Relaxed structures from a DFT study of the Σ7 (312) twin boundary in B20 CoSi

They can include metastable forms and reference structures, such as a clean host or a free molecule. Learned potentials proposed many of the starting structures, and made any amorphous part.

One form of the boundary (88 Co and 88 Si atoms), relaxed in r2SCAN:
176
Lattice="7.1564 6.6942 0 -3.5782 6.6942 0 0 0 26.0582" pbc="T T T"
Si -0.65 3.954 0.135
Si -0.992 6.645 0.073
Co 6.035 8.389 0.211
Si 1.036 1.973 0.954
Co 4.393 10.383 1.022
Co 4.93 6.122 1.141
Co -3.136 6.36 1.085
Si 3.832 8.144 1.124
Si 0.806 10.452 1.22
Si 1.121 7.783 1.283
Co 0.646 5.518 1.376
Si 2.819 5.785 2.038
Co 2.221 3.451 2.212
Co -1 7.504 2.232
Co -0.473 3.238 2.343
Si -1.532 5.273 2.387
Si 6.208 7.654 2.383
Si 2.954 11.575 2.468
Co 2.462 9.342 2.569
Co 4.371 4.637 3.293
Co 3.998 7.334 3.307
Si 4.623 9.648 3.324
Co 1.271 7.028 3.432
Si 0.785 4.699 3.512
Si 0.292 9.1 3.545
Si 1.135 2.032 3.776
Co -2.904 6.452 3.8
Si 5.638 6.284 4.375
Si 2.817 5.816 4.614
Co 6.142 8.431 4.589
Co -1.296 4.457 4.688
Si -0.678 6.71 4.672
Si 2.597 8.528 4.701
Co 2.445 3.608 4.82
Co 3.1 10.892 4.764
Si 0.786 4.667 5.908
Co 1.015 9.618 5.897
Co 1.238 1.225 6.008
Si -2.822 5.628 6.023
Co 1.413 7.014 5.992
Co 4.1 7.189 5.982
Si 4.622 9.591 6.008
Si 4.933 5.028 6.165
Si 6.188 7.68 6.889
Co -0.785 5.892 6.974
Co -0.461 3.223 7.07
Si -0.281 8.141 7.063
Co 2.276 3.48 7.226
Si 2.74 5.768 7.311
Si 2.454 8.476 7.343
Co 2.947 10.716 7.406
Co 4.943 6.093 8.22
Co -3.12 6.347 8.207
Co 4.551 8.741 8.185
Si 0.771 10.418 8.185
Si 0.985 1.953 8.342
Si -2.04 4.304 8.306
Si 0.635 4.645 8.507
Co 1.104 6.915 8.578
Si -1.047 6.635 9.25
Co 2.775 4.912 9.405
Co -0.451 8.94 9.412
Si 3.333 7.16 9.511
Co 2.255 9.188 9.519
Si 6.012 7.531 9.632
Si 2.792 11.549 9.556
Co -0.665 3.092 9.737
Co 0.965 1.095 10.494
Co -2.224 5.133 10.542
Si 4.34 9.5 10.453
Si 1.526 3.328 10.675
Co 0.452 5.362 10.674
Si 0.975 7.702 10.741
Si 0.648 10.388 10.837
Co 4.72 5.962 10.919
Si 2.551 5.672 11.63
Co 3.149 7.992 11.746
Co 2.777 10.668 11.684
Co 5.828 8.231 11.843
Si 3.329 12.906 11.838
Si -0.816 3.875 11.911
Si -1.154 6.569 11.974
Co -0.667 8.823 12.087
Si 0.747 1.842 12.795
Co 0.977 6.838 12.849
Co 1.347 4.164 12.91
Co 4.044 4.416 13.02
Si 1.546 9.087 13.001
Si 4.571 6.743 13.102
Co -2.457 4.999 13.24
Si 4.228 9.435 13.164
Si 2.542 11.415 13.983
Co -0.815 3.005 14.051
Co 6.714 7.028 14.114
Si 2.772 2.937 14.249
Si -0.254 5.244 14.154
Co -1.352 7.267 14.17
Si 2.457 5.606 14.312
Co 2.932 7.871 14.405
Si 0.759 7.603 15.067
Co 1.357 9.938 15.241
Co 4.578 5.884 15.261
Si -2.629 5.734 15.412
Si 5.11 8.115 15.416
Co 4.052 10.151 15.373
Si 0.624 1.813 15.497
Co 1.116 4.046 15.598
Co -0.42 6.055 16.336
Co -0.792 8.751 16.322
Si -1.045 3.74 16.354
Co 2.307 6.361 16.462
Si 2.794 8.689 16.541
Si 3.287 4.288 16.574
Co 6.482 6.937 16.829
Si 2.443 11.357 16.806
Si -2.06 7.105 17.404
Co -2.564 4.957 17.619
Si 0.761 7.572 17.643
Si 0.981 4.86 17.73
Si 4.256 6.678 17.701
Co 4.875 8.932 17.717
Co 0.478 2.496 17.793
Co 1.133 9.781 17.849
Co 2.563 3.771 18.926
Si 2.792 8.722 18.937
Si -1.044 3.797 19.038
Co -0.522 6.2 19.011
Co 2.165 6.374 19.021
Co 2.34 12.164 19.037
Si 6.4 7.76 19.052
Si -1.355 8.36 19.194
Si -2.609 5.708 19.918
Co 4.363 7.497 20.003
Si 3.859 5.248 20.092
Co 4.039 10.165 20.099
Si 0.838 7.62 20.34
Co 1.302 9.909 20.255
Co 0.631 2.672 20.435
Si 1.125 4.912 20.372
Si 2.808 2.971 21.214
Co -0.973 4.647 21.214
Co 6.698 7.041 21.236
Co -1.365 7.295 21.249
Si 5.618 9.085 21.335
Si 2.593 11.436 21.371
Si 2.943 8.744 21.536
Co 2.474 6.473 21.607
Si 4.625 6.753 22.279
Co 4.029 4.449 22.442
Co 0.803 8.476 22.434
Co 1.324 4.201 22.548
Si 0.245 6.229 22.541
Si 0.787 1.839 22.585
Si -2.434 5.857 22.661
Co 4.243 10.296 22.766
Si -0.761 3.888 23.482
Co 2.613 12.293 23.523
Co 5.802 8.256 23.571
Co 3.126 8.026 23.703
Si 2.052 10.061 23.705
Si 2.603 5.686 23.77
Si 2.931 3 23.866
Co -1.142 7.426 23.949
Co 0.802 2.72 24.713
Si 1.028 7.717 24.659
Co 0.43 5.396 24.775
Si 0.249 0.483 24.867
Co -2.25 5.158 24.872
Si 4.394 9.513 24.94
Si 4.732 6.819 25.003
Co 4.245 4.565 25.116
Si 2.832 11.547 25.825
Co 2.601 6.55 25.878
Co 2.231 9.224 25.939
Si 2.032 4.302 26.031
Co -0.466 8.973 26.049

One form of the boundary (86 Co and 86 Si atoms), relaxed in r2SCAN:
172
Lattice="7.1564 6.6942 0 -3.5782 6.6942 0 0 0 25.9021" pbc="T T T"
Si 2.026 4.245 0
Co -0.476 8.918 0.013
Si -0.997 6.582 0.1
Si -0.655 3.891 0.178
Co 6.024 8.321 0.274
Si 1.018 1.906 0.984
Co -3.147 6.292 1.117
Co 4.386 10.319 1.051
Co 4.916 6.057 1.185
Si 3.823 8.08 1.18
Si 0.8 10.403 1.239
Si 1.123 7.725 1.316
Co 0.649 5.466 1.413
Si 2.818 5.741 2.094
Co 2.207 3.398 2.225
Co -1.01 7.444 2.231
Co -0.478 3.176 2.39
Si -1.543 5.215 2.421
Si 6.184 7.525 2.468
Si 2.935 11.543 2.52
Co 2.45 9.295 2.594
Co 4.356 4.557 3.336
Si 4.633 9.574 3.338
Co 4.009 7.256 3.382
Si 0.797 4.662 3.538
Co 1.288 7.007 3.484
Si 0.251 9.045 3.495
Si 1.1 1.979 3.785
Co -2.9 6.408 3.847
Co 6.105 8.307 4.608
Co -1.282 4.446 4.703
Si 2.882 5.729 4.711
Si 5.511 6.041 4.718
Si -0.675 6.731 4.68
Si 2.583 8.565 4.726
Co 3.18 10.823 4.685
Co 2.428 3.508 4.832
Si 0.797 4.69 5.91
Co 1.236 1.24 6.003
Si -2.874 5.599 6.031
Co 1.431 7.089 6.013
Co 4.076 7.262 6.002
Si 4.604 9.601 5.998
Co -0.774 5.939 6.942
Si 6.173 7.651 6.869
Si -0.254 8.24 6.946
Co -0.465 3.237 7.055
Co 2.261 3.508 7.218
Si 2.84 5.789 7.252
Si 2.43 8.604 7.281
Co 2.958 10.782 7.39
Si 0.779 10.557 8
Co 4.958 6.174 8.191
Co -3.089 6.383 8.193
Co 4.548 8.778 8.156
Si 0.989 1.989 8.322
Si -2.032 4.34 8.284
Si 0.634 4.7 8.469
Co 1.108 6.969 8.535
Si -1.029 6.708 9.212
Co 2.766 4.965 9.36
Co -0.416 9.024 9.355
Si 3.327 7.212 9.459
Co 2.265 9.251 9.465
Si 2.794 11.604 9.509
Si 6.022 7.576 9.606
Co -0.669 3.136 9.707
Si 4.341 9.558 10.421
Co 0.98 1.153 10.461
Co -2.21 5.194 10.514
Si 1.538 3.384 10.624
Co 0.462 5.422 10.632
Si 0.984 7.769 10.688
Si 0.666 10.455 10.765
Co 4.72 6.017 10.874
Si 2.555 5.733 11.586
Co 2.789 10.732 11.644
Co 3.153 8.054 11.702
Co 5.837 8.288 11.808
Si 3.34 12.962 11.802
Si -0.809 3.939 11.875
Si -1.142 6.627 11.94
Co -0.659 8.882 12.034
Si 0.757 1.905 12.756
Co 0.985 6.9 12.804
Co 1.353 4.225 12.865
Co 4.054 4.471 12.964
Si 1.552 9.143 12.951
Si 4.575 6.806 13.051
Si 4.233 9.497 13.129
Co -2.446 5.067 13.225
Si 2.56 11.482 13.935
Co -0.808 3.069 14.002
Si -0.245 5.308 14.131
Co 6.725 7.097 14.068
Co -1.337 7.331 14.136
Si 2.778 2.985 14.19
Si 2.455 5.663 14.268
Co 2.93 7.923 14.364
Si 0.76 7.647 15.045
Co 4.588 5.944 15.183
Co 1.371 9.99 15.176
Co 4.057 10.212 15.341
Si -2.605 5.864 15.419
Si 5.122 8.174 15.372
Si 0.643 1.846 15.471
Co 1.128 4.094 15.545
Si -1.055 3.814 16.289
Co -0.43 6.132 16.333
Co -0.778 8.832 16.287
Si 3.327 4.344 16.446
Co 2.29 6.381 16.435
Si 2.781 8.726 16.489
Si 2.479 11.41 16.736
Co 6.478 6.98 16.798
Co 0.398 2.565 17.636
Co -2.527 5.081 17.559
Si 4.253 6.657 17.631
Si 0.995 4.823 17.677
Si -1.932 7.347 17.669
Si 0.696 7.66 17.662
Co 4.86 8.943 17.654
Co 1.15 9.881 17.783
Si -1.026 3.787 18.949
Si 2.781 8.698 18.861
Co -0.497 6.126 18.953
Co 2.147 6.299 18.964
Si 6.452 7.79 18.982
Co 2.342 12.148 18.954
Si -2.595 5.737 19.82
Si 3.832 5.149 19.897
Co 4.352 7.45 19.893
Co 4.043 10.152 20.006
Si 1.149 4.785 20.233
Si 0.738 7.599 20.203
Co 1.317 9.88 20.169
Co 0.62 2.606 20.341
Si 2.799 2.831 20.951
Co -0.969 4.61 21.107
Co 6.667 7.005 21.144
Co -1.379 7.215 21.142
Si 5.61 9.049 21.235
Si 2.589 11.399 21.273
Si 2.944 8.688 21.42
Co 2.47 6.42 21.486
Si 4.608 6.681 22.163
Co 3.994 4.364 22.306
Co 0.812 8.423 22.311
Co 1.313 4.137 22.416
Si 0.251 6.177 22.41
Si 0.784 1.785 22.46
Si -2.444 5.812 22.557
Co 4.247 10.252 22.658
Si -0.763 3.83 23.372
Co 2.598 12.236 23.412
Co 5.788 8.194 23.465
Si 2.594 5.619 23.639
Co 3.117 7.966 23.583
Si 2.041 10.004 23.575
Si 2.912 2.933 23.716
Co -1.141 7.371 23.825
Si 1.023 7.655 24.537
Co 0.789 2.656 24.595
Co 0.425 5.334 24.653
Si 0.238 0.426 24.753
Co -2.259 5.101 24.759
Si 4.387 9.449 24.826
Si 4.721 6.761 24.891
Co 4.238 4.507 24.985
Si 2.822 11.484 25.707
Co 2.593 6.489 25.755
Co 2.225 9.164 25.816

One form of the boundary (86 Co and 86 Si atoms), relaxed in r2SCAN:
172
Lattice="7.1564 6.6942 0 -3.5782 6.6942 0 0 0 25.8523" pbc="T T T"
Co -0.444 8.928 0.003
Si -0.63 3.893 0.133
Si -0.967 6.59 0.073
Co 6.056 8.328 0.265
Si 1.045 1.911 0.969
Co 4.413 10.337 1.016
Co -3.117 6.309 1.102
Si 3.858 8.09 1.144
Co 4.946 6.056 1.187
Si 1.158 7.733 1.275
Si 0.838 10.415 1.256
Co 0.683 5.462 1.364
Si 2.864 5.724 2.065
Co 2.257 3.4 2.205
Co -0.967 7.46 2.206
Co -0.465 3.173 2.344
Si -1.514 5.218 2.364
Co 2.478 9.312 2.549
Si 6.193 7.551 2.582
Si 2.954 11.601 2.551
Co 4.027 7.285 3.311
Si 4.685 9.515 3.286
Co 4.409 4.56 3.416
Co 1.303 6.991 3.407
Si 0.784 4.653 3.479
Si 0.299 9.053 3.531
Si 1.051 1.973 3.727
Co -2.825 6.434 3.758
Co -1.312 4.418 4.645
Si 2.861 5.796 4.625
Si -0.669 6.681 4.613
Si 2.646 8.514 4.658
Co 3.189 10.837 4.67
Co 2.361 3.558 4.775
Si 5.13 5.286 5.711
Co 1.03 9.75 5.761
Si 0.747 4.685 5.853
Si -2.898 5.684 5.929
Co 1.384 7.05 5.935
Co 1.188 1.249 5.968
Co 4.047 7.246 5.997
Si 4.618 9.594 5.966
Si 6.149 7.68 6.746
Co -0.819 5.929 6.89
Co -0.492 3.248 7.012
Si -0.287 8.21 6.961
Co 2.242 3.514 7.144
Si 2.743 5.804 7.236
Si 2.405 8.561 7.253
Co 2.902 10.817 7.285
Si 0.748 10.521 8.012
Co 4.936 6.151 8.129
Co -3.126 6.38 8.143
Co 4.52 8.779 8.12
Si -2.075 4.341 8.227
Si 0.96 1.985 8.268
Si 0.611 4.692 8.433
Co 1.071 6.967 8.494
Si -1.069 6.689 9.173
Co 2.747 4.961 9.317
Co -0.457 9.009 9.312
Si 3.306 7.209 9.42
Co 2.227 9.247 9.414
Si 6 7.573 9.539
Si 2.763 11.596 9.458
Co -0.691 3.134 9.655
Co 0.95 1.144 10.417
Si 4.314 9.55 10.366
Co -2.245 5.181 10.469
Si 1.505 3.374 10.59
Co 0.428 5.413 10.59
Si 0.949 7.76 10.647
Si 0.628 10.444 10.736
Co 4.694 6.011 10.827
Si 2.526 5.722 11.539
Co 3.121 8.047 11.647
Co 2.756 10.725 11.587
Si -0.842 3.929 11.826
Co 5.808 8.276 11.751
Si 3.313 12.954 11.763
Si -1.183 6.618 11.907
Co -0.691 8.873 12.003
Si 0.729 1.885 12.725
Co 1.323 4.21 12.818
Co 0.953 6.892 12.752
Co 4.022 4.461 12.929
Si 1.52 9.141 12.901
Si 4.545 6.798 12.999
Si 4.208 9.495 13.059
Co -2.478 5.06 13.192
Co -0.835 3.051 13.942
Si 2.533 11.478 13.895
Co 6.696 7.08 14.028
Si -0.28 5.299 14.071
Co -1.367 7.333 14.113
Si 2.741 2.973 14.182
Si 2.421 5.655 14.202
Co 2.896 7.926 14.291
Si 0.714 7.664 14.991
Co 4.545 5.929 15.132
Co 1.322 9.988 15.131
Si 5.092 8.171 15.29
Co 4.044 10.216 15.27
Si 0.624 1.788 15.477
Co 1.1 4.076 15.476
Si -2.615 5.837 15.508
Si -1.107 3.874 16.213
Co -0.449 6.104 16.237
Co 2.275 6.398 16.333
Co -0.831 8.829 16.343
Si 2.794 8.736 16.405
Si 3.279 4.335 16.457
Co 6.404 6.955 16.684
Si 2.527 11.415 16.653
Si 4.247 6.707 17.539
Co 0.389 2.551 17.596
Si 0.932 4.875 17.584
Si 0.717 7.592 17.551
Co 4.891 8.97 17.571
Co 1.218 9.83 17.701
Si -1.552 8.103 18.637
Co 2.548 3.639 18.687
Si 2.831 8.704 18.78
Si -1.04 3.794 18.893
Co -0.469 6.142 18.923
Co 2.194 6.338 18.861
Si 6.476 7.705 18.855
Co 2.39 12.139 18.895
Si -2.57 5.709 19.672
Co 4.397 7.459 19.816
Si 3.865 5.178 19.887
Co 4.07 10.14 19.938
Co 1.336 9.874 20.07
Co 0.676 2.571 20.212
Si 1.173 4.827 20.18
Si 0.835 7.584 20.162
Si 2.83 2.867 20.938
Co -0.942 4.609 21.046
Co 6.704 7.009 21.069
Co -1.358 7.237 21.055
Si 5.653 9.047 21.153
Si 2.618 11.403 21.194
Co 2.507 6.422 21.42
Si 2.967 8.697 21.359
Si 4.647 6.699 22.1
Co 4.035 4.379 22.238
Co 0.831 8.428 22.243
Co 1.351 4.141 22.34
Si 0.272 6.179 22.346
Si 0.815 1.792 22.384
Si -2.422 5.815 22.466
Co 4.269 10.254 22.581
Si -0.736 3.839 23.292
Co 2.628 12.244 23.343
Co 5.824 8.208 23.395
Co 3.15 7.976 23.516
Si 2.073 10.015 23.516
Si 2.629 5.628 23.573
Si 2.951 2.945 23.662
Co -1.116 7.377 23.753
Co 0.823 2.664 24.513
Si 1.053 7.667 24.465
Co 0.457 5.342 24.574
Si 0.265 0.434 24.69
Co -2.23 5.112 24.677
Si 4.761 6.77 24.834
Si 4.42 9.459 24.753
Co 4.269 4.515 24.929
Co 2.626 6.497 25.678
Co 2.256 9.178 25.744
Si 2.849 11.503 25.652
Si 2.059 4.248 25.827

The cleaved cell (88 Co and 88 Si atoms, net moment 0.3 μB), relaxed in r2SCAN:
176
Lattice="7.1564 6.6942 0 -3.5782 6.6942 0 0 0 39.0582" pbc="T T F"
Si 0.816 4.73 6.663
Co 1.353 6.929 6.763
Co 3.939 7.408 6.84
Si 4.564 9.635 6.771
Si -2.964 5.602 6.948
Co 1.092 1.147 7.087
Si 6.071 7.581 7.48
Co -0.432 3.21 7.811
Si 2.874 5.673 7.809
Co -0.831 5.907 7.782
Si -0.265 8.138 7.775
Si 2.409 8.601 7.909
Co 2.196 3.43 7.985
Co 2.962 10.773 8.234
Si 0.761 10.486 8.672
Co 4.963 6.111 8.945
Si -2.006 4.312 9.045
Co 4.571 8.788 8.987
Co -3.104 6.297 9.144
Si 0.94 1.956 9.169
Si 0.618 4.69 9.217
Co 1.098 6.947 9.366
Si -1.032 6.654 10.017
Co 2.768 4.957 10.053
Co -0.38 9.011 10.132
Si 3.325 7.183 10.192
Co 2.259 9.188 10.208
Si 2.766 11.547 10.338
Si 6.021 7.54 10.379
Co -0.678 3.112 10.5
Si 4.333 9.515 11.216
Co 0.995 1.117 11.286
Si 1.554 3.343 11.411
Co -2.195 5.154 11.352
Co 0.489 5.354 11.41
Si 1 7.734 11.492
Co 4.687 5.972 11.63
Si 0.666 10.416 11.552
Si 2.554 5.704 12.373
Co 2.779 10.679 12.443
Co 3.151 8.014 12.495
Co 5.837 8.23 12.597
Si 3.333 12.915 12.595
Si -0.803 3.882 12.674
Si -1.137 6.591 12.744
Co -0.65 8.849 12.826
Si 0.76 1.859 13.554
Co 0.982 6.855 13.599
Co 1.358 4.19 13.652
Si 1.55 9.105 13.75
Co 4.051 4.44 13.751
Si 4.57 6.762 13.847
Si 4.236 9.445 13.922
Co -2.451 5.006 14.005
Si 2.548 11.434 14.734
Co -0.805 3.019 14.805
Si -0.246 5.26 14.91
Co 6.719 7.046 14.876
Co -1.345 7.283 14.928
Si 2.781 2.959 14.994
Si 2.462 5.623 15.064
Co 2.936 7.89 15.158
Si 0.768 7.617 15.822
Co 4.584 5.906 15.998
Co 1.361 9.96 15.983
Co 4.06 10.163 16.135
Si -2.622 5.75 16.169
Si 5.114 8.134 16.169
Si 0.634 1.834 16.252
Co 1.123 4.066 16.351
Si -1.036 3.758 17.112
Co -0.416 6.069 17.093
Co -0.781 8.764 17.061
Co 2.317 6.369 17.216
Si 3.292 4.305 17.332
Si 2.793 8.702 17.298
Co 6.484 6.953 17.585
Si 2.44 11.374 17.552
Si -2.051 7.127 18.159
Co -2.566 4.978 18.375
Si 0.77 7.58 18.401
Si 0.987 4.876 18.487
Si 4.258 6.695 18.455
Co 4.873 8.951 18.487
Co 0.488 2.515 18.552
Co 1.128 9.793 18.583
Co 2.564 3.784 19.696
Si 2.773 8.74 19.696
Si -1.037 3.815 19.798
Co -0.518 6.212 19.77
Co 2.17 6.385 19.789
Si 6.415 7.779 19.815
Co 2.353 12.177 19.785
Si -1.339 8.373 19.953
Si -2.602 5.724 20.682
Co 4.361 7.509 20.749
Si 3.867 5.258 20.854
Co 4.043 10.172 20.859
Co 1.309 9.931 21.032
Si 1.128 4.924 21.134
Si 0.845 7.634 21.103
Co 0.639 2.683 21.196
Si 2.813 2.985 21.978
Co -0.968 4.661 21.975
Co 6.703 7.062 22
Co -1.358 7.309 22.015
Si 5.626 9.101 22.101
Si 2.604 11.454 22.135
Si 2.951 8.759 22.301
Co 2.493 6.489 22.368
Si 4.636 6.766 23.047
Co 4.039 4.46 23.209
Co 0.812 8.489 23.195
Co 1.331 4.22 23.311
Si 0.251 6.242 23.303
Si 0.797 1.857 23.351
Si -2.425 5.872 23.424
Co 4.255 10.312 23.529
Si -0.749 3.903 24.249
Co 5.813 8.271 24.338
Co 2.625 12.309 24.285
Si 2.61 5.702 24.541
Co 3.132 8.037 24.469
Si 2.064 10.074 24.46
Si 2.936 3.016 24.632
Co -1.129 7.443 24.71
Si 1.039 7.728 25.426
Co 0.813 2.738 25.485
Co 0.441 5.413 25.545
Si 0.261 0.502 25.624
Co -2.236 5.17 25.635
Si 4.406 9.521 25.705
Si 4.737 6.835 25.769
Co 4.25 4.581 25.865
Si 2.838 11.559 26.57
Co 2.606 6.562 26.666
Co 2.243 9.233 26.695
Si 2.038 4.326 26.816
Co -0.459 8.995 26.817
Si -0.97 6.657 26.89
Si -0.627 3.966 26.968
Co 6.043 8.402 27.043
Si 1.04 1.998 27.793
Co 4.4 10.392 27.833
Co -3.124 6.375 27.867
Co 4.921 6.153 27.97
Si 3.847 8.156 27.978
Si 0.821 10.482 27.999
Si 1.149 7.78 28.114
Co 0.674 5.517 28.26
Si 2.827 5.845 28.942
Co -0.971 7.522 29.023
Co 2.203 3.509 29.088
Co -0.45 3.287 29.171
Si -1.535 5.292 29.153
Si 6.199 7.612 29.205
Si 2.953 11.634 29.262
Co 2.464 9.36 29.351
Co 4.403 4.625 30.06
Si 4.6 9.622 30.165
Co 1.365 7.111 30.323
Co 4.004 7.334 30.337
Si 0.248 9.114 30.271
Si 0.798 4.772 30.557
Co -2.897 6.478 30.614
Si 1.202 2.063 30.689
Co 6.2 8.451 31.243
Co -1.355 4.464 31.337
Si -0.673 6.68 31.359
Co 3.13 10.946 31.397
Si 5.664 6.245 31.502
Si 2.906 5.82 31.568
Si 2.575 8.69 31.564
Co 2.522 3.67 31.692
Co 0.449 8.387 32.385
Si 1.098 10.605 32.395

The cleaved cell (88 Co and 88 Si atoms, net moment 6.7 μB), relaxed in r2SCAN:
176
Lattice="7.1564 6.6942 0 -3.5782 6.6942 0 0 0 39.0582" pbc="T T F"
Si 2.621 8.576 6.501
Co 3.145 10.771 6.584
Si 2.275 2.788 6.748
Si 0.846 4.706 7.422
Si 5.065 5.24 7.567
Co 1.399 6.965 7.63
Si 4.707 9.576 7.609
Co 0.922 9.72 7.555
Si -2.85 5.658 7.675
Co 4.008 7.259 7.76
Co 1.143 1.182 7.982
Si 6.131 7.593 8.447
Co -0.414 3.198 8.715
Co -0.807 5.877 8.672
Si -0.256 8.079 8.71
Si 2.757 5.683 8.816
Co 2.24 3.419 8.93
Si 2.394 8.478 8.992
Co 2.882 10.733 9.133
Co 4.56 8.746 9.831
Si 0.744 10.441 9.761
Si -2.03 4.29 9.919
Co 4.981 6.098 9.891
Co -3.113 6.283 9.967
Si 0.963 1.934 10.086
Si 0.629 4.661 10.126
Co 1.107 6.908 10.259
Si -1.04 6.618 10.92
Co 2.773 4.915 11.02
Co -0.424 8.953 11.09
Si 3.33 7.13 11.151
Co 2.272 9.154 11.173
Si 6.028 7.511 11.305
Si 2.785 11.524 11.25
Co -0.695 3.076 11.389
Si 4.335 9.494 12.13
Co 0.979 1.08 12.199
Co -2.221 5.121 12.234
Si 1.536 3.322 12.329
Co 0.459 5.336 12.329
Si 0.978 7.688 12.408
Si 0.649 10.387 12.49
Co 4.709 5.945 12.582
Si 2.546 5.662 13.284
Co 3.145 7.985 13.409
Co 2.77 10.65 13.366
Co 5.833 8.216 13.512
Si 3.328 12.888 13.512
Si -0.814 3.862 13.578
Si -1.147 6.555 13.649
Co -0.664 8.817 13.755
Si 0.75 1.833 14.467
Co 0.976 6.824 14.518
Co 1.347 4.157 14.572
Co 4.044 4.405 14.692
Si 1.542 9.071 14.667
Si 4.566 6.738 14.761
Si 4.228 9.419 14.837
Co -2.455 4.983 14.918
Si 2.548 11.4 15.647
Co -0.814 2.993 15.72
Si -0.254 5.231 15.824
Co 6.713 7.016 15.799
Co -1.355 7.253 15.842
Si 2.767 2.928 15.916
Si 2.448 5.594 15.977
Co 2.931 7.86 16.076
Si 0.759 7.585 16.737
Co 4.58 5.874 16.904
Co 1.352 9.936 16.907
Si -2.628 5.719 17.086
Si 5.108 8.109 17.083
Co 4.051 10.133 17.054
Si 0.628 1.807 17.168
Co 1.112 4.037 17.27
Si -1.044 3.729 18.028
Co -0.425 6.039 18.01
Co -0.786 8.733 17.98
Co 2.313 6.336 18.132
Si 2.787 8.669 18.217
Si 3.281 4.274 18.254
Co 6.47 6.919 18.499
Si 2.435 11.341 18.476
Si -2.06 7.096 19.077
Co -2.574 4.947 19.295
Si 0.764 7.546 19.318
Si 0.979 4.847 19.406
Si 4.249 6.667 19.38
Co 4.865 8.922 19.407
Co 0.482 2.483 19.469
Co 1.118 9.759 19.498
Co 2.557 3.754 20.616
Si 2.763 8.71 20.616
Si -1.043 3.784 20.717
Co -0.526 6.182 20.689
Co 2.163 6.354 20.708
Si 6.409 7.751 20.733
Co 2.349 12.15 20.706
Si -1.344 8.343 20.87
Si -2.608 5.694 21.603
Co 4.355 7.48 21.669
Si 3.861 5.228 21.774
Co 4.036 10.142 21.778
Si 0.839 7.604 22.023
Co 1.303 9.903 21.953
Co 0.633 2.652 22.114
Si 1.122 4.894 22.053
Si 2.808 2.956 22.897
Co -0.974 4.629 22.894
Co 6.697 7.031 22.918
Co -1.364 7.279 22.933
Si 5.619 9.07 23.02
Si 2.599 11.424 23.058
Si 2.945 8.73 23.222
Co 2.488 6.46 23.286
Si 4.632 6.735 23.967
Co 4.033 4.43 24.134
Co 0.807 8.46 24.116
Co 1.327 4.191 24.23
Si 0.246 6.212 24.219
Si 0.79 1.824 24.266
Si -2.433 5.841 24.342
Co 4.248 10.282 24.45
Si -0.758 3.869 25.163
Co 2.617 12.275 25.211
Co 5.804 8.238 25.257
Co 3.127 8.011 25.39
Si 2.058 10.047 25.39
Si 2.933 2.986 25.548
Si 2.608 5.673 25.457
Co -1.132 7.413 25.63
Si 1.035 7.701 26.345
Co 0.803 2.7 26.391
Si 0.255 0.461 26.541
Co 0.434 5.378 26.456
Co -2.249 5.137 26.555
Si 4.397 9.496 26.632
Si 4.735 6.796 26.688
Co 4.256 4.545 26.812
Si 2.836 11.523 27.534
Co 2.606 6.538 27.571
Co 2.237 9.216 27.634
Si 2.035 4.299 27.713
Co -0.465 8.977 27.742
Si -0.986 6.619 27.797
Si -0.647 3.935 27.868
Co 6.04 8.352 27.946
Si 1.032 1.963 28.693
Co -3.141 6.324 28.822
Co 4.399 10.359 28.776
Co 4.927 6.129 28.912
Si 3.832 8.132 28.887
Si 1.145 7.777 29.027
Si 0.824 10.432 28.994
Co 0.676 5.508 29.156
Si 2.839 5.767 29.816
Co 2.213 3.468 29.944
Co -0.954 7.506 29.9
Co -0.431 3.269 30.041
Si -1.512 5.293 30.131
Si 6.216 7.61 30.116
Co 2.463 9.291 30.395
Si 3.007 11.543 30.417
Co 4.399 4.643 31.048
Co 3.979 7.307 31.115
Si 4.602 9.584 31.104
Co 1.41 7.078 31.169
Si 0.795 4.754 31.37
Si 0.271 9.075 31.37
Si 1.269 1.975 31.527
Co -2.914 6.455 31.468
Co -0.916 1.776 32.136
Co -1.326 4.42 32.237
Si 5.704 6.222 32.276
Si 2.849 5.796 32.434
Co 2.417 3.636 32.557
